Relaxed structures: Al0.6875Ga0.3125N/GaN on Al0.6875Ga0.3125N(10−10)

Each layer is strained to the substrate's lattice, and an alloy is one quasirandom cell.

A superlattice of the two layers (Al22Ga42N64), relaxed in r2SCAN:
128
Lattice="10.072 0 0 0 6.254 0 0 0 22.0214" pbc="T T T"
N 0.675 1.564 0.944
Al 3.759 1.567 0.92
N 5.648 1.568 0.944
Ga 8.8 1.57 0.902
N 0.681 4.691 0.933
Ga 3.76 4.687 0.91
N 5.704 4.687 0.938
Ga 8.799 4.685 0.899
N 3.15 0.034 1.832
Al 6.25 0.005 1.821
N 8.128 0.002 1.792
Al 1.25 3.13 1.82
N 3.138 3.093 1.837
Al 6.264 3.123 1.827
N 8.149 3.126 1.846
Al 1.263 6.253 1.81
Al 3.768 3.134 3.613
N 5.658 3.129 3.62
Al 8.782 3.133 3.612
N 0.608 3.17 3.596
N 0.667 6.214 3.593
Al 3.766 6.247 3.614
Ga 8.786 6.248 3.607
N 5.664 6.252 3.621
Ga 1.251 1.57 4.506
N 3.2 1.565 4.476
Al 6.26 1.566 4.511
N 8.157 1.597 4.492
Al 1.258 4.686 4.514
N 3.163 4.688 4.514
Al 6.248 4.688 4.52
N 8.139 4.656 4.499
Ga 3.771 1.56 6.328
N 5.722 1.561 6.323
Ga 8.786 1.563 6.325
N 0.69 4.69 6.316
Al 3.755 4.692 6.317
N 5.654 4.693 6.321
Ga 8.799 4.691 6.319
N 0.675 1.565 6.359
Al 1.26 3.132 7.222
Al 6.249 3.135 7.224
N 8.13 3.133 7.229
N 3.153 3.164 7.241
Al 1.248 6.25 7.228
N 3.142 6.215 7.244
Al 6.262 6.246 7.226
N 8.151 6.248 7.267
N 0.607 0.035 9.003
Al 3.769 0 9.021
N 5.659 0.001 9.022
Al 8.785 0.002 9.034
N 0.665 3.094 9.004
Al 3.768 3.125 9.024
N 5.665 3.125 9.027
Ga 8.788 3.125 9.04
N 8.148 1.525 9.927
Al 1.251 1.557 9.913
N 3.143 1.56 9.884
Al 6.264 1.559 9.914
Ga 1.255 4.698 9.922
N 3.201 4.693 9.9
Al 6.262 4.694 9.915
N 8.154 4.728 9.927
N 0.669 1.562 11.7
Ga 3.764 1.562 11.739
N 5.695 1.562 11.704
N 5.708 4.691 11.711
Ga 8.803 1.558 11.753
N 0.647 4.691 11.753
Ga 3.778 4.691 11.756
Ga 8.789 4.695 11.76
Ga 1.247 0.006 12.694
N 3.175 0.001 12.707
Ga 6.282 0.003 12.686
N 8.208 0.004 12.722
Ga 1.247 3.12 12.691
N 3.175 3.125 12.705
Ga 6.282 3.123 12.683
N 8.21 3.122 12.709
N 0.656 0.003 14.537
N 5.69 0 14.531
N 0.655 3.124 14.535
Ga 3.767 3.126 14.549
N 5.691 3.126 14.529
Ga 8.802 3.126 14.55
Ga 3.767 0 14.55
Ga 8.803 0.001 14.556
Ga 1.25 1.564 15.496
N 3.173 1.564 15.507
Ga 6.284 1.563 15.491
N 8.207 1.564 15.507
Ga 1.249 4.69 15.492
N 3.174 4.69 15.508
Ga 6.283 4.69 15.49
N 8.208 4.689 15.506
N 0.655 1.564 17.338
Ga 3.768 1.563 17.348
N 5.691 1.563 17.335
Ga 8.802 1.564 17.345
N 0.656 4.691 17.337
N 5.691 4.691 17.336
Ga 8.803 4.691 17.345
Ga 3.767 4.691 17.353
Ga 1.25 0.001 18.296
N 3.174 0.003 18.31
Ga 6.285 0 18.296
N 8.209 0 18.3
Ga 1.25 3.126 18.295
N 3.174 3.124 18.309
Ga 6.284 3.127 18.295
N 8.209 3.127 18.297
N 0.658 0.006 20.141
N 5.692 0.001 20.141
Ga 8.802 0.004 20.139
N 0.658 3.122 20.139
N 5.691 3.126 20.139
Ga 8.803 3.124 20.134
Ga 3.767 0.008 20.153
Ga 3.767 3.12 20.151
Ga 1.261 1.565 21.105
N 3.194 1.564 21.147
Ga 6.273 1.565 21.111
N 8.203 1.567 21.089
Ga 1.247 4.691 21.093
N 3.173 4.69 21.092
Ga 6.284 4.69 21.099
N 8.213 4.688 21.082
